Relaxed structures from a DFT study of the reaction Si-O + H2O → Si-OH + H-O of one molecule with one Si-O bond in amorphous CaMgSi2O6

They can include metastable forms, forms that only their symmetry keeps from distorting, and reference structures, such as a clean host or a free molecule. Many lattices were held, and may come from another functional. Learned potentials proposed many of the starting structures, and made any amorphous part.

A cell of the film after the reaction (11 Ca, 2 H, 11 Mg, 67 O and 22 Si atoms), relaxed in r2SCAN+rVV10:
113
Lattice="11.6196 -0.3585 -0.2594 -0.3562 11.3331 -0.1725 -0.2551 -0.1723 10.9692" pbc="T T T"
O 2.59 3.523 -0.088
Si 3.198 5.035 -0.079
O 10.806 8.942 -0.063
Mg 4.006 7.714 -0.024
Si 7.601 10.611 0.037
Mg 8.692 2.349 0.128
O 10.969 6.423 0.078
O 2.243 6.242 0.357
Si 9.958 7.672 0.448
Ca 4.317 0.087 0.548
O 2.647 9.173 0.518
O 6.541 -0.177 0.724
Ca 10.845 -0.353 0.805
Si 1.726 2.468 0.817
O 4.483 5.06 0.916
O 8.979 4.321 1.152
O 8.433 9.999 1.282
O 2.5 1.223 1.424
Mg 0.728 6.265 1.587
O 0.959 3.482 1.835
O 6.538 3.865 2.016
O 9.452 7.509 1.987
O 8.308 2.039 2.078
O 3.945 7.726 2.067
Si 2.554 8.719 2.079
Si 8.134 3.635 2.345
Si 5.089 4.436 2.262
Mg 7.016 0.69 2.403
O 1.305 7.842 2.581
Mg 8.052 8.753 2.682
O 5.12 0.795 2.783
O 4.128 3.298 2.85
Mg 9.623 5.808 2.973
Mg 2.133 0.3 3.113
O 0.19 0.429 3.093
O -0.166 5.426 3.119
O 6.298 8.101 3.099
O 2.78 9.977 3.052
Si 4.986 7.25 3.248
Si 0.393 3.926 3.295
O 5.125 5.634 3.389
O 11.005 2.467 3.619
Si 4.516 1.956 3.729
O 8.53 4.329 3.735
O 6.989 10.868 3.711
Ca 4.883 10.119 4.017
Si 11.224 0.903 4.1
O 3.128 1.407 4.319
O 1.676 4.03 4.291
O 9.754 0.431 4.532
O 8.75 9.245 4.512
O 4.139 7.697 4.585
O 9.945 6.781 4.699
Ca 0.704 7.682 4.8
Si 8.18 10.805 4.785
O 5.558 2.423 4.888
Si 9.655 8.187 5.442
O 0.61 1.152 5.615
Ca 5.223 4.503 5.819
Si 1.661 4.675 5.783
O 11.067 8.873 5.752
Mg 2.333 1.927 5.931
O 2.006 6.227 5.889
Ca 8.859 4.531 5.977
O 7.056 5.929 6.043
O 4.95 -0.23 6.087
Mg 6.48 1.271 6.207
Si 4.432 7.749 6.195
O 5.948 8.381 6.217
O 7.993 -0.082 6.388
O 0.155 4.467 6.404
O 2.752 3.773 6.587
O 8.644 7.997 6.714
O 3.173 8.67 6.696
Si 7.148 7.358 6.758
O 4.459 6.375 7.045
O 7.603 2.783 7.103
Ca 0.11 11.031 7.209
Si 4.369 0.082 7.536
O 2.969 0.926 7.491
O 5.294 3.691 7.946
O 9.992 4.742 7.9
Mg 2.667 6.195 7.923
Si -0.077 4.816 8.02
O 5.677 0.91 8.108
Si 2.75 9.088 8.25
O 10.75 0.712 8.28
O 6.782 7.276 8.331
Ca 8.461 0.844 8.392
Si 6.834 3.388 8.447
O 1.23 9.518 8.416
O 0.841 6.029 8.522
O 3.803 10.295 8.567
Ca 3.326 2.887 8.713
O 0.47 3.413 8.765
Mg 5.435 5.685 8.836
H 5.463 1.24 9.049
O 7.231 4.857 8.972
O 3.021 7.773 9.129
Si 11.131 1.936 9.243
O 3.546 5.12 9.418
O 7.115 2.368 9.678
O 7.08 9.371 9.804
O 9.861 2.662 9.872
Si 6.957 7.761 9.865
Ca 9.164 4.891 9.996
Ca 0.664 7.893 10.003
O 4.52 1.683 10.242
H 5.338 2.122 10.541
O 5.612 7.152 10.503
O 8.36 7.18 10.472
O 8.712 0.245 10.604
O 0.371 1.629 10.768

A cell of the film after the gas was taken out (11 Ca, 11 Mg, 66 O and 22 Si atoms), relaxed in r2SCAN+rVV10:
110
Lattice="11.6196 -0.3585 -0.2594 -0.3562 11.3331 -0.1725 -0.2551 -0.1723 10.9692" pbc="T T T"
O 8.645 7.331 -0.174
Mg 4.034 7.849 -0.051
O 10.83 8.983 -0.129
Si 3.184 5.136 -0.041
O 11.086 6.444 0.1
Si 7.525 10.515 0.115
Ca 4.282 0.261 0.357
O 2.309 6.4 0.381
Si 10.122 7.7 0.533
O 2.715 9.306 0.556
O 6.105 11.097 0.552
Ca 10.796 -0.304 0.771
Si 1.626 2.62 0.8
O 4.419 5.043 1.004
O 8.39 9.963 1.346
O 2.496 1.425 1.376
O 8.882 4.778 1.398
O 8.004 2.252 1.711
Mg 0.82 6.338 1.675
O 0.982 3.712 1.841
O 9.849 7.631 2.134
O 4.157 8.009 2.11
Si 2.691 8.861 2.132
Si 8.037 3.773 2.336
O 6.434 4.144 2.318
Mg 6.889 0.772 2.386
Si 4.95 4.636 2.467
O 5.004 1.063 2.631
O 1.493 7.896 2.621
Mg 8.241 8.622 2.68
O 6.695 7.6 2.818
Mg 2.189 0.435 3.034
O 0.249 0.488 2.996
Mg 9.546 5.822 3.004
O 3.996 3.507 3.111
O 2.792 10.112 3.144
O -0.163 5.536 3.233
Si 0.303 3.99 3.304
Si 5.206 7.438 3.251
O 10.88 2.471 3.407
O 4.829 5.863 3.541
Si 4.507 2.096 3.758
O 8.569 4.175 3.818
O 6.682 10.948 3.782
Si 11.118 0.92 3.941
O 9.606 0.352 4.085
O 3.215 1.356 4.446
O 1.486 3.924 4.426
O 4.738 8.215 4.633
O 8.542 9.264 4.557
Ca 4.452 10.689 4.634
Si 8.049 10.867 4.628
Ca 0.512 7.764 4.674
O 9.786 6.861 4.801
O 5.625 2.385 4.887
O 0.393 1.246 5.543
Si 9.554 8.307 5.501
O 10.96 9.046 5.646
Si 1.469 4.795 5.816
O 1.817 6.346 5.813
Mg 2.142 2.066 5.88
Ca 5.57 4.565 5.857
Ca 9.037 4.695 5.946
O 7.225 6.124 6.056
O 8.128 0.113 6.259
Mg 6.689 1.487 6.326
Si 4.648 7.902 6.251
O -0.052 4.597 6.449
O 3.406 8.908 6.648
O 2.534 3.922 6.68
O 4.441 6.413 6.777
O 6.082 8.468 6.827
O 5.152 0.367 6.926
O 7.467 3.296 6.871
O 8.701 8.218 6.924
Si 7.292 7.366 7.029
Ca 0.125 11.129 7.2
O 2.639 0.975 7.489
Mg 2.778 6.164 7.843
O 5.279 3.744 8.019
Si 4.098 0.491 8.149
Si -0.163 4.847 8.108
O 9.957 4.969 8.071
Si 2.763 9.128 8.176
O 1.194 9.4 8.207
Ca 8.428 -0.284 8.385
Si 6.777 3.137 8.354
O 10.59 0.548 8.466
O 0.971 5.876 8.586
O 7.143 6.828 8.582
O 7.092 1.592 8.743
Ca 3.086 3.073 8.668
O 0.186 3.338 8.739
O 3.612 10.371 8.786
O 3.063 7.797 9.04
Si 10.87 1.896 9.307
Mg 5.583 5.301 9.378
O 4.29 1.422 9.463
O 3.611 5.186 9.486
O 7.123 4.008 9.707
O 7.082 9.234 9.84
Ca 0.715 7.858 9.931
O 9.643 2.658 9.979
Si 7.035 7.613 10.03
Ca 9.165 4.87 10.192
O 8.59 0.134 10.603
Mg 7.918 2.018 10.625
O 5.636 7.034 10.559
O 2.232 3.481 10.821
O 0.212 1.747 10.856

A cell of the film with the gas or its products, at a minimum along the reaction's path (11 Ca, 2 H, 11 Mg, 67 O and 22 Si atoms), relaxed in r2SCAN+rVV10:
113
Lattice="11.088 0.1315 -0.0859 0.1292 11.3182 0.2728 -0.0881 0.2735 10.9862" pbc="T T T"
O 2.751 0.336 0.3
O 0.186 6.641 0.404
Ca 7.148 5.333 0.506
O 8.733 7.367 0.584
O 9.376 4.908 0.738
O 5.105 7.87 0.81
O 1.958 9.026 0.831
O 5.449 10.502 0.83
O 1.729 4.33 1.141
O 9.295 9.943 1.091
Mg 1.992 6.308 1.172
Si 9.948 6.379 1.183
O 6.902 2.63 1.282
Mg 4.178 0.871 1.474
O 5.119 4.994 1.617
Si 5.263 9.135 1.829
O 3.19 2.422 2.315
Si 1.893 3.4 2.461
Si 2.272 8.934 2.488
O 3.821 9.464 2.504
O 0.5 2.458 2.628
Si 6.65 2.128 2.84
O 10.183 6.252 2.755
O 2.059 7.371 2.814
O 5.715 0.784 2.869
Ca 9.294 3.998 2.867
O 6.387 9.088 2.931
Ca 10.189 10.415 2.984
Si 5.724 4.879 3.102
O 7.32 5.236 3.088
O 1.338 9.953 3.281
O 8.135 2.061 3.419
O 5.689 3.27 3.55
O 1.87 4.406 3.741
Si 0.315 1.978 4.213
O 10.61 0.697 4.312
O 5.022 5.789 4.28
Mg 6.56 10.444 4.299
Ca 4.063 1.663 4.398
Ca 0.625 6.354 4.387
O 10.311 8.758 4.602
O 10.384 3.21 4.73
O 1.756 1.819 4.929
O 8.448 10.545 4.858
O 3.669 10.792 4.941
Mg 8.737 1.122 5.011
O 3.982 8.1 5.226
Ca 7.574 6.13 5.343
H 2.142 8.113 5.317
H 0.417 8.464 5.254
O 6.53 1.34 5.52
Mg 2.382 3.908 5.514
Ca 1.458 10.694 5.464
Si 4.352 6.513 5.603
Si 9.159 9.265 5.62
O 1.308 8.23 5.816
Si 4.208 9.596 5.845
O 4.075 3.16 6.04
O 2.943 5.822 6.034
O 8.089 8.185 6.071
O 9.731 5.593 6.208
O 5.748 9.892 6.203
O 6.813 4.189 6.431
Si 6.934 2.605 6.482
Mg 10.197 3.658 6.549
O 5.509 6.617 6.739
O 8.506 2.23 6.848
O 1.17 3.631 7.045
O 10.027 9.881 6.962
O 3.249 9.739 7.196
Mg 6.196 11.413 7.411
Si 4.434 3.07 7.584
O 5.832 2.161 7.729
Si 9.497 5.766 7.832
Ca 6.706 8.26 7.9
O 7.71 10.416 8.032
O 3.194 2.095 8.203
Mg 6.224 5.301 8.206
Ca 2.112 5.935 8.196
O 8.016 6.312 8.19
Si 9.253 10.324 8.328
Si 1.694 2.841 8.351
O 9.653 4.202 8.381
O 4.446 4.393 8.47
O 10.801 6.423 8.549
O 9.654 0.428 8.603
O 0.766 1.57 8.712
Si 2.938 9.17 8.681
O 1.719 8.167 8.779
Mg 8.547 2.72 8.926
O 4.313 8.474 9.221
O 5.358 11.094 9.209
O 1.838 3.936 9.506
Mg 3.735 0.826 9.613
Si 10.689 1.141 9.633
O 9.557 9.202 9.562
O 2.571 10.515 9.554
Mg 0.055 7.845 9.662
O 7 3.613 9.819
O 5.801 6.502 9.85
O 9.925 2.337 10.33
O 7.097 0.981 10.359
Ca 10.918 4.449 10.391
Si 4.569 7.36 10.433
O 7.173 9.526 10.466
Si 6.327 10.916 10.481
O 3.197 6.52 10.634
O 4.798 2.176 10.767
Si 6.408 2.439 10.758
O 0.356 11.175 10.917
Ca 3.664 4.257 10.976
Si 8.667 9.194 11.046
Si 1.891 10.721 11.059

A cell of the film with the gas or its products, at a minimum along the reaction's path (11 Ca, 2 H, 11 Mg, 67 O and 22 Si atoms), relaxed in r2SCAN+rVV10:
113
Lattice="11.088 0.1315 -0.0859 0.1292 11.3182 0.2728 -0.0881 0.2735 10.9862" pbc="T T T"
O 2.716 0.369 0.211
Ca 3.784 3.901 0.152
O 8.739 7.268 0.386
Ca 7.085 5.293 0.605
O 9.323 4.757 0.669
O 1.954 9.056 0.665
O 5.433 10.467 0.761
O 5.09 7.811 0.862
Mg 1.984 6.279 1.047
Si 9.924 6.254 0.979
O 9.327 9.824 0.98
O 1.776 4.33 1.225
O 6.736 2.626 1.276
Mg 4.107 0.817 1.478
O 5.082 4.979 1.72
Si 5.245 9.137 1.79
Si 2.267 8.945 2.319
O 3.115 2.415 2.396
O 3.79 9.554 2.412
O 10.201 6.234 2.545
Si 1.873 3.472 2.605
O 2.131 7.374 2.612
Si 6.605 2.101 2.833
O 0.414 2.615 2.769
Ca 10.125 10.439 2.849
O 5.652 0.762 2.933
O 6.374 9.079 2.877
Ca 9.313 4.032 3.006
O 7.321 5.197 3.126
O 1.232 9.845 3.103
O 8.144 1.992 3.237
Si 5.724 4.837 3.187
O 5.697 3.23 3.623
O 1.847 4.581 3.784
Ca 0.554 6.706 4.149
O 10.742 0.583 4.227
Mg 6.592 10.419 4.216
Si 0.3 1.937 4.317
O 5.075 5.787 4.361
O 10.286 8.761 4.45
Ca 3.883 1.578 4.455
O 8.466 10.572 4.727
Mg 8.84 1.159 4.843
O 10.163 2.894 4.947
O 3.247 10.755 4.94
O 1.73 2.089 4.999
O 4.098 8.176 5.112
Ca 7.51 6.119 5.378
Ca 1.094 10.068 5.375
Mg 2.392 4.062 5.532
Si 9.133 9.246 5.456
Si 4.412 6.633 5.607
O 7.08 1.479 5.74
Si 4.102 9.686 5.746
O 8.009 8.229 5.939
O 4.07 3.206 5.979
O 5.604 10.256 5.982
O 9.615 5.465 6.123
O 3.016 5.973 6.119
O 1.181 7.804 6.117
H 1.994 7.24 6.218
O 6.727 4.264 6.521
Mg 10.267 3.678 6.723
Si 7.131 2.742 6.759
O 5.524 6.735 6.78
H 0.514 7.526 6.846
O 10.032 9.83 6.803
O 1.266 3.843 7.129
O 3.304 9.564 7.18
O 8.593 2.684 7.446
Mg 6.312 11.508 7.356
Si 4.443 3.106 7.514
O 5.809 2.186 7.73
Si 9.551 5.979 7.69
O 10.723 7.064 7.892
Ca 6.734 8.283 7.922
O 7.722 10.348 7.923
O 3.197 2.116 8.139
O 8.021 6.345 8.113
Mg 6.189 5.368 8.2
Si 9.272 10.261 8.184
Si 1.731 2.894 8.348
O 9.727 0.346 8.385
O 4.407 4.438 8.408
Ca 2.416 5.824 8.372
O 0.664 1.707 8.568
O 10.029 4.664 8.6
Si 3.01 9.144 8.695
O 1.845 8.087 8.864
O 5.399 11.1 9.134
Mg 8.671 3.426 9.225
O 4.383 8.507 9.305
Si 10.605 1.163 9.445
O 9.553 9.169 9.448
O 2.578 10.551 9.439
Mg 3.762 0.836 9.53
O 1.923 3.858 9.616
Mg 0.086 7.859 9.553
O 6.887 3.696 9.894
O 5.856 6.504 9.874
O 9.877 2.313 10.261
O 7.072 0.968 10.385
O 7.164 9.501 10.388
Si 6.33 10.905 10.43
Si 4.614 7.339 10.456
O 3.272 6.436 10.605
O 4.75 2.135 10.73
Si 6.357 2.413 10.736
Ca 0.022 4.061 10.769
O 0.334 11.236 10.755
Si 8.666 9.123 10.913
Si 1.856 10.772 10.925
O 0.086 6.686 11.133

A cell of the film with the gas or its products, at a minimum along the reaction's path (11 Ca, 2 H, 11 Mg, 67 O and 22 Si atoms), relaxed in r2SCAN+rVV10:
113
Lattice="11.088 0.1315 -0.0859 0.1292 11.3182 0.2728 -0.0881 0.2735 10.9862" pbc="T T T"
O 11.125 6.601 0.102
Ca 3.683 3.931 0.191
O 2.717 0.281 0.31
O 8.652 7.265 0.582
Ca 7.123 5.233 0.651
O 2.221 8.814 0.68
O 9.339 4.798 0.946
Mg 1.908 6.395 0.857
O 5.124 7.834 0.884
O 5.456 10.459 0.914
O 9.244 9.851 1.059
O 1.657 4.425 1.225
Si 9.91 6.316 1.178
O 6.781 2.731 1.281
Mg 4.074 0.922 1.515
O 5.103 5.041 1.738
Si 5.264 9.106 1.909
O 1.209 10.125 2.331
O 3.062 2.524 2.365
O 2.062 7.214 2.523
Si 2.291 8.812 2.49
Si 1.814 3.567 2.596
O 3.822 9.428 2.585
O 10.239 6.404 2.731
O 5.549 0.909 2.826
Si 6.557 2.165 2.831
O 0.376 2.682 2.81
O 6.415 8.995 2.988
Ca 10.003 10.315 2.97
H 1.241 10.801 3.051
Ca 9.336 4.106 3.218
Si 5.711 4.909 3.219
O 7.312 5.262 3.231
O 8.069 2.075 3.355
O 5.671 3.31 3.647
O 1.805 4.59 3.847
O 0.137 0.237 3.984
Si 0.401 1.807 4.245
Ca 0.79 6.7 4.282
O 1.982 8.799 4.262
O 5.033 5.801 4.425
Ca 4.033 1.681 4.48
H 2.839 8.406 4.564
O 10.531 8.803 4.732
Mg 6.838 9.621 4.73
O 8.628 10.596 4.946
Mg 8.536 1.233 5.028
O 1.786 2.059 4.994
O 10.184 2.467 5.004
O 4.211 8.166 5.223
O 3.483 10.873 5.195
Ca 7.465 6.068 5.497
Mg 2.324 3.992 5.576
O 6.602 1.419 5.667
Si 4.356 6.571 5.708
Si 9.312 9.25 5.656
O 8.017 8.296 5.819
Ca 1.228 10.244 5.79
Si 4.151 9.652 5.95
O 4.026 3.253 6.107
O 9.56 5.226 6.095
O 2.884 6.008 6.099
O 5.68 9.926 6.369
O 6.688 4.211 6.599
Si 6.888 2.647 6.706
Mg 10.203 3.425 6.69
O 5.471 6.65 6.881
O 1.153 3.697 7.146
O 10.098 9.733 7.075
O 8.422 2.313 7.176
O 3.112 9.456 7.223
Mg 6.21 11.452 7.503
Si 4.347 3.102 7.651
Si 9.515 5.705 7.691
O 5.709 2.156 7.839
O 8.041 6.328 8.013
O 10.82 6.594 8.02
O 7.709 10.326 7.961
Ca 6.649 8.239 8.068
O 3.123 2.093 8.243
Mg 6.191 5.285 8.312
Ca 2.178 5.834 8.304
Si 1.63 2.827 8.418
Si 9.218 10.231 8.371
O 9.756 4.293 8.539
O 4.353 4.423 8.55
O 0.653 1.553 8.641
Si 2.927 9.079 8.796
O 1.717 8.061 8.904
O 9.751 11.639 8.883
Mg 8.581 2.851 9.101
O 4.345 8.447 9.296
O 5.355 11.082 9.27
Mg 11.019 7.864 9.393
O 2.58 10.487 9.545
Mg 3.686 0.796 9.624
Si 10.676 1.016 9.617
O 1.764 3.841 9.649
O 9.464 9.077 9.563
O 6.939 3.627 9.845
O 5.921 6.538 9.913
O 7.045 0.986 10.443
O 9.931 2.186 10.389
Si 4.633 7.325 10.499
O 7.128 9.504 10.451
O 3.298 6.41 10.579
Si 6.294 10.907 10.562
Ca 10.917 4.217 10.696
O 4.723 2.168 10.78
Si 6.327 2.445 10.781
O 0.375 11.003 10.803
Si 8.595 9.088 11.044
Si 1.905 10.592 11.122

A cell of the film after the reaction (11 Ca, 2 H, 11 Mg, 67 O and 22 Si atoms), relaxed in r2SCAN+rVV10:
113
Lattice="11.088 0.1315 -0.0859 0.1292 11.3182 0.2728 -0.0881 0.2735 10.9862" pbc="T T T"
O 11.128 6.626 0.113
Ca 3.683 3.937 0.187
O 2.713 0.276 0.321
Ca 7.128 5.238 0.647
O 8.652 7.273 0.584
O 2.235 8.793 0.683
Mg 1.913 6.41 0.862
O 5.131 7.836 0.881
O 5.459 10.461 0.913
O 9.346 4.812 0.951
O 9.232 9.862 1.063
O 1.657 4.437 1.223
Si 9.914 6.331 1.185
O 6.782 2.738 1.274
Mg 4.074 0.932 1.511
O 5.105 5.049 1.732
Si 5.273 9.107 1.907
O 1.225 10.123 2.3
O 3.061 2.531 2.36
O 2.076 7.207 2.541
Si 2.305 8.805 2.496
Si 1.811 3.573 2.59
O 3.832 9.424 2.589
O 10.238 6.424 2.739
O 5.549 0.916 2.817
Si 6.554 2.173 2.824
O 0.375 2.684 2.796
O 6.424 8.996 2.989
Ca 10.013 10.272 2.978
H 1.248 10.813 3.007
Ca 9.334 4.107 3.21
Si 5.709 4.916 3.214
O 7.31 5.268 3.229
O 8.064 2.087 3.354
O 5.665 3.317 3.64
O 1.796 4.583 3.851
O 0.128 0.236 3.954
Si 0.394 1.804 4.226
Ca 0.792 6.702 4.294
O 1.975 8.822 4.256
O 5.027 5.806 4.419
Ca 4.038 1.684 4.475
H 2.824 8.422 4.573
Mg 6.848 9.616 4.734
O 10.537 8.792 4.756
O 8.635 10.59 4.946
Mg 8.531 1.231 5.019
O 1.777 2.035 4.988
O 10.182 2.467 4.99
O 4.192 8.164 5.232
O 3.498 10.874 5.19
Ca 7.471 6.069 5.497
Mg 2.315 3.979 5.578
O 6.588 1.415 5.654
Si 4.351 6.566 5.709
Si 9.319 9.252 5.674
O 8.024 8.297 5.838
Ca 1.252 10.293 5.783
Si 4.155 9.652 5.953
O 4.019 3.247 6.108
O 9.565 5.229 6.101
O 2.881 5.999 6.101
O 5.686 9.917 6.367
O 6.691 4.208 6.589
Si 6.883 2.643 6.691
Mg 10.198 3.42 6.68
O 5.472 6.647 6.878
O 1.145 3.677 7.145
O 10.101 9.753 7.089
O 8.419 2.298 7.151
O 3.115 9.481 7.229
Mg 6.205 11.45 7.499
Si 4.344 3.097 7.651
Si 9.512 5.69 7.703
O 5.709 2.154 7.831
O 8.04 6.317 8.022
O 7.706 10.333 7.965
O 10.816 6.57 8.054
Ca 6.655 8.233 8.07
O 3.122 2.087 8.246
Mg 6.195 5.276 8.311
Ca 2.176 5.832 8.309
Si 1.626 2.817 8.422
Si 9.214 10.247 8.381
O 9.744 4.267 8.534
O 9.6 0.34 8.637
O 4.354 4.418 8.55
O 0.659 1.538 8.656
Si 2.927 9.083 8.798
O 1.718 8.062 8.89
Mg 8.58 2.806 9.093
O 4.346 8.446 9.29
O 5.351 11.084 9.269
Mg 11.021 7.873 9.396
Mg 3.677 0.787 9.63
Si 10.68 1.012 9.637
O 1.761 3.837 9.647
O 9.464 9.087 9.567
O 2.579 10.48 9.564
O 6.946 3.62 9.833
O 5.922 6.536 9.911
O 7.046 0.988 10.436
O 9.94 2.187 10.408
O 7.126 9.506 10.448
Si 4.635 7.326 10.496
O 3.298 6.413 10.577
Si 6.293 10.909 10.559
Ca 10.911 4.227 10.687
O 4.721 2.169 10.777
Si 6.327 2.448 10.775
O 0.37 10.981 10.804
Si 8.592 9.096 11.047
Si 1.9 10.58 11.147

A cell of the film after the gas was taken out (11 Ca, 11 Mg, 66 O and 22 Si atoms), relaxed in r2SCAN+rVV10:
110
Lattice="11.088 0.1315 -0.0859 0.1292 11.3182 0.2728 -0.0881 0.2735 10.9862" pbc="T T T"
Ca 3.724 3.954 0.086
O 2.76 0.309 0.25
O 0.17 6.688 0.396
Ca 7.159 5.32 0.514
O 8.723 7.386 0.593
O 9.397 4.943 0.847
O 5.111 7.896 0.785
O 2.051 8.987 0.761
O 5.481 10.527 0.808
Mg 1.988 6.352 1.123
O 9.257 9.972 1.1
O 1.698 4.391 1.161
Si 9.957 6.436 1.223
O 6.866 2.634 1.263
Mg 4.152 0.864 1.47
O 5.146 5.011 1.626
Si 5.313 9.162 1.804
O 3.144 2.474 2.293
Si 2.354 8.936 2.424
Si 1.849 3.465 2.488
O 3.876 9.519 2.478
O 0.454 2.533 2.647
Si 6.635 2.126 2.824
O 10.215 6.42 2.799
O 2.158 7.379 2.761
O 5.698 0.783 2.861
O 6.439 9.109 2.905
Ca 9.314 4.062 2.988
Ca 10.212 10.276 2.997
Si 5.715 4.882 3.128
O 7.309 5.253 3.162
O 1.371 9.929 3.177
O 8.124 2.06 3.387
O 5.676 3.265 3.543
O 1.805 4.47 3.766
O 10.659 0.615 4.187
Si 0.31 1.927 4.191
O 4.943 5.755 4.285
Mg 6.649 10.441 4.309
Ca 4.029 1.671 4.396
Ca 0.724 6.646 4.391
O 10.287 3.013 4.801
O 1.743 1.832 4.912
O 10.68 8.842 4.863
O 8.571 10.49 4.871
O 3.618 10.801 4.932
Mg 8.817 1.148 4.962
O 3.968 8.106 5.135
Ca 7.579 6.135 5.401
Ca 1.381 10.532 5.37
O 6.527 1.316 5.505
Mg 2.314 3.949 5.526
Si 4.3 6.542 5.583
Si 9.362 9.28 5.705
Si 4.181 9.58 5.782
O 4.019 3.201 6.019
O 2.858 5.914 6.052
O 8.294 8.176 6.125
O 9.706 5.502 6.215
O 5.723 9.873 6.173
O 6.787 4.168 6.417
Si 6.922 2.583 6.476
Mg 10.186 3.59 6.591
O 5.477 6.637 6.713
O 8.476 2.196 6.876
O 1.148 3.618 7.084
O 3.16 9.629 7.108
O 10.11 10.012 7.064
Mg 6.184 11.4 7.378
Si 4.393 3.076 7.556
O 5.78 2.155 7.698
Si 9.477 5.703 7.836
Ca 6.747 8.254 7.864
O 7.708 10.419 8.011
O 3.168 2.085 8.184
Mg 6.202 5.281 8.204
O 7.992 6.271 8.155
Ca 2.208 5.855 8.292
Si 1.665 2.81 8.379
O 9.625 4.152 8.421
O 4.398 4.403 8.445
Si 9.237 10.388 8.383
O 10.771 6.38 8.553
Si 2.906 9.128 8.628
O 9.544 0.496 8.737
O 0.728 1.54 8.732
O 1.684 8.117 8.706
Mg 8.543 2.633 8.966
O 4.283 8.456 9.188
O 5.351 11.081 9.179
O 2.549 10.491 9.481
Mg 3.738 0.823 9.577
O 1.821 3.876 9.562
Mg 0.016 7.828 9.615
O 9.552 9.229 9.578
Si 10.682 1.145 9.711
O 6.984 3.618 9.799
O 5.822 6.515 9.841
O 7.085 1.009 10.306
O 9.957 2.351 10.427
Ca 10.889 4.459 10.43
Si 4.582 7.365 10.416
O 7.173 9.538 10.442
Si 6.332 10.93 10.445
O 3.217 6.501 10.611
O 4.773 2.176 10.75
Si 6.379 2.452 10.738
O 0.363 11.122 10.915
Si 1.909 10.689 11.004
Si 8.655 9.211 11.053
